Relaxed surfaces of CoBe3Al2 (R-3m)

Miller indices refer to the conventional cell with roughly a = 4.4 Å, c = 10.8 Å. A slab's termination, or an adsorbate's site, needn't be the most stable one. Unless it was free, the lattice is the bulk crystal's, which may come from another functional.

A (01-12) slab (12 Al, 18 Be and 6 Co atoms), relaxed in RPBE:
36
Lattice="4.4452 0 0 0 9.0643 0 0 0 23.5388" pbc="T T F"
Be 1.056 5.709 7.186
Be 3.389 5.709 7.186
Al 0 3.507 7.779
Al 0 7.83 7.834
Be 2.223 0.075 8.51
Be 2.223 4.551 8.562
Co 2.223 2.345 8.688
Co 2.223 6.866 8.651
Al 0 1.235 9.192
Al 0 5.768 9.474
Be 1.115 3.53 10.182
Be 3.33 3.53 10.182
Be 1.111 8.055 10.202
Be 3.334 8.055 10.202
Al 2.223 1.244 10.913
Al 2.223 5.804 10.982
Be 0 2.425 11.742
Co 0 0.172 11.769
Co 0 4.704 11.769
Be 0 6.984 11.797
Al 2.223 3.605 12.556
Al 2.223 8.165 12.626
Be 1.111 1.354 13.337
Be 3.334 1.354 13.337
Be 1.115 5.878 13.356
Be 3.33 5.878 13.356
Al 0 3.641 14.064
Al 0 8.174 14.347
Co 2.223 2.543 14.888
Co 2.223 7.064 14.851
Be 2.223 0.269 15.028
Be 2.223 4.858 14.977
Al 0 1.579 15.705
Al 0 5.902 15.76
Be 1.056 3.7 16.353
Be 3.389 3.7 16.353

A (01-12) slab with Cl added as an adsorbate (24 Al, 36 Be, 1 Cl and 12 Co atoms), relaxed in RPBE with the first 44 atoms held:
73
Lattice="8.8903 0 0 0 9.0643 0 0 0 23.5388" pbc="T T F"
Be 1.056 5.709 5.936
Be 3.389 5.709 5.936
Be 5.501 5.709 5.936
Be 7.834 5.709 5.936
Al 0 3.507 6.529
Al 4.445 3.507 6.529
Al 0 7.83 6.584
Al 4.445 7.83 6.584
Be 2.223 0.075 7.26
Be 6.668 0.075 7.26
Be 2.223 4.551 7.312
Be 6.668 4.551 7.312
Co 2.223 2.345 7.438
Co 6.668 2.345 7.438
Co 2.223 6.866 7.401
Co 6.668 6.866 7.401
Al 0 1.235 7.942
Al 4.445 1.235 7.942
Al 0 5.768 8.224
Al 4.445 5.768 8.224
Be 1.115 3.53 8.932
Be 3.33 3.53 8.932
Be 5.56 3.53 8.932
Be 7.775 3.53 8.932
Be 1.111 8.055 8.952
Be 3.334 8.055 8.952
Be 5.556 8.055 8.952
Be 7.78 8.055 8.952
Al 2.223 1.244 9.663
Al 6.668 1.244 9.663
Al 2.223 5.804 9.732
Al 6.668 5.804 9.732
Co 0 0.172 10.519
Co 4.445 0.172 10.519
Be 0 2.425 10.492
Be 4.445 2.425 10.492
Co 0 4.704 10.519
Co 4.445 4.704 10.519
Be 0 6.984 10.547
Be 4.445 6.984 10.547
Al 2.223 3.605 11.306
Al 6.668 3.605 11.306
Al 2.223 8.165 11.376
Al 6.668 8.165 11.376
Be 1.109 1.354 12.092
Be 3.337 1.354 12.092
Be 5.556 1.357 12.09
Be 7.779 1.357 12.09
Be 1.113 5.866 12.11
Be 3.332 5.866 12.11
Be 5.557 5.87 12.117
Be 7.778 5.87 12.117
Al 0.017 3.644 12.822
Al 4.428 3.644 12.822
Al 0.002 8.173 13.093
Al 4.443 8.173 13.093
Co 2.223 2.557 13.627
Co 6.668 2.555 13.645
Co 2.223 7.043 13.605
Co 6.668 7.072 13.598
Be 2.223 4.817 13.745
Be 6.668 4.86 13.74
Be 2.223 0.273 13.788
Be 6.668 0.27 13.769
Al 0.009 1.582 14.453
Al 4.437 1.582 14.453
Al 0.008 5.905 14.509
Al 4.438 5.905 14.509
Be 5.482 3.692 15.093
Be 7.854 3.692 15.093
Be 1.114 3.65 15.362
Be 3.331 3.65 15.363
Cl 2.223 3.755 17.087

A (01-12) slab with Cl added as an adsorbate (24 Al, 36 Be, 1 Cl and 12 Co atoms), relaxed in RPBE with the first 44 atoms held:
73
Lattice="8.8903 0 0 0 9.0643 0 0 0 23.5388" pbc="T T F"
Be 1.056 5.709 5.936
Be 3.389 5.709 5.936
Be 5.501 5.709 5.936
Be 7.834 5.709 5.936
Al 0 3.507 6.529
Al 4.445 3.507 6.529
Al 0 7.83 6.584
Al 4.445 7.83 6.584
Be 2.223 0.075 7.26
Be 6.668 0.075 7.26
Be 2.223 4.551 7.312
Be 6.668 4.551 7.312
Co 2.223 2.345 7.438
Co 6.668 2.345 7.438
Co 2.223 6.866 7.401
Co 6.668 6.866 7.401
Al 0 1.235 7.942
Al 4.445 1.235 7.942
Al 0 5.768 8.224
Al 4.445 5.768 8.224
Be 1.115 3.53 8.932
Be 3.33 3.53 8.932
Be 5.56 3.53 8.932
Be 7.775 3.53 8.932
Be 1.111 8.055 8.952
Be 3.334 8.055 8.952
Be 5.556 8.055 8.952
Be 7.78 8.055 8.952
Al 2.223 1.244 9.663
Al 6.668 1.244 9.663
Al 2.223 5.804 9.732
Al 6.668 5.804 9.732
Co 0 0.172 10.519
Co 4.445 0.172 10.519
Be 0 2.425 10.492
Be 4.445 2.425 10.492
Co 0 4.704 10.519
Co 4.445 4.704 10.519
Be 0 6.984 10.547
Be 4.445 6.984 10.547
Al 2.223 3.605 11.306
Al 6.668 3.605 11.306
Al 2.223 8.165 11.376
Al 6.668 8.165 11.376
Be 1.096 1.336 12.138
Be 7.794 1.336 12.138
Be 3.331 1.365 12.081
Be 5.559 1.365 12.081
Be 1.115 5.866 12.096
Be 3.33 5.877 12.098
Be 5.56 5.877 12.098
Be 7.775 5.866 12.096
Al 0 3.594 12.838
Al 4.445 3.643 12.812
Al 0 8.189 13.049
Al 4.445 8.178 13.087
Co 2.223 7.067 13.584
Co 6.667 7.067 13.584
Co 2.216 2.539 13.658
Co 6.675 2.539 13.658
Be 2.233 4.86 13.703
Be 6.657 4.86 13.703
Be 2.249 0.268 13.768
Be 6.641 0.268 13.768
Al 4.445 1.576 14.455
Al 0 5.932 14.479
Al 4.445 5.904 14.498
Al 0 1.556 14.721
Be 3.385 3.705 15.103
Be 5.506 3.705 15.103
Be 1.057 3.766 15.08
Be 7.833 3.766 15.08
Cl 0 0.461 16.619

A (01-12) slab with OH added as an adsorbate (24 Al, 36 Be, 12 Co, 1 H and 1 O atoms), relaxed in RPBE with the first 44 atoms held:
74
Lattice="8.8903 0 0 0 9.0643 0 0 0 23.5388" pbc="T T F"
Be 1.056 5.709 5.936
Be 3.389 5.709 5.936
Be 5.501 5.709 5.936
Be 7.834 5.709 5.936
Al 0 3.507 6.529
Al 4.445 3.507 6.529
Al 0 7.83 6.584
Al 4.445 7.83 6.584
Be 2.223 0.075 7.26
Be 6.668 0.075 7.26
Be 2.223 4.551 7.312
Be 6.668 4.551 7.312
Co 2.223 2.345 7.438
Co 6.668 2.345 7.438
Co 2.223 6.866 7.401
Co 6.668 6.866 7.401
Al 0 1.235 7.942
Al 4.445 1.235 7.942
Al 0 5.768 8.224
Al 4.445 5.768 8.224
Be 1.115 3.53 8.932
Be 3.33 3.53 8.932
Be 5.56 3.53 8.932
Be 7.775 3.53 8.932
Be 1.111 8.055 8.952
Be 3.334 8.055 8.952
Be 5.556 8.055 8.952
Be 7.78 8.055 8.952
Al 2.223 1.244 9.663
Al 6.668 1.244 9.663
Al 2.223 5.804 9.732
Al 6.668 5.804 9.732
Co 0 0.172 10.519
Co 4.445 0.172 10.519
Be 0 2.425 10.492
Be 4.445 2.425 10.492
Co 0 4.704 10.519
Co 4.445 4.704 10.519
Be 0 6.984 10.547
Be 4.445 6.984 10.547
Al 2.223 3.605 11.306
Al 6.668 3.605 11.306
Al 2.223 8.165 11.376
Al 6.668 8.165 11.376
Be 1.108 1.349 12.092
Be 3.337 1.349 12.092
Be 5.558 1.357 12.091
Be 7.778 1.357 12.091
Be 1.113 5.872 12.104
Be 3.332 5.872 12.104
Be 5.558 5.872 12.116
Be 7.777 5.872 12.116
Al 0.018 3.645 12.826
Al 4.427 3.645 12.826
Al 0.001 8.172 13.092
Al 4.444 8.172 13.092
Co 2.223 2.554 13.616
Co 2.223 7.034 13.611
Co 6.668 7.072 13.597
Co 6.668 2.558 13.652
Be 2.223 4.804 13.708
Be 6.668 4.858 13.741
Be 2.223 0.268 13.788
Be 6.668 0.269 13.77
Al 0.01 1.58 14.452
Al 4.435 1.58 14.452
Al 0.008 5.908 14.508
Al 4.437 5.908 14.508
Be 5.476 3.697 15.105
Be 7.859 3.697 15.105
Be 1.13 3.644 15.402
Be 3.315 3.644 15.402
O 2.223 3.713 16.584
H 2.222 4.416 17.249
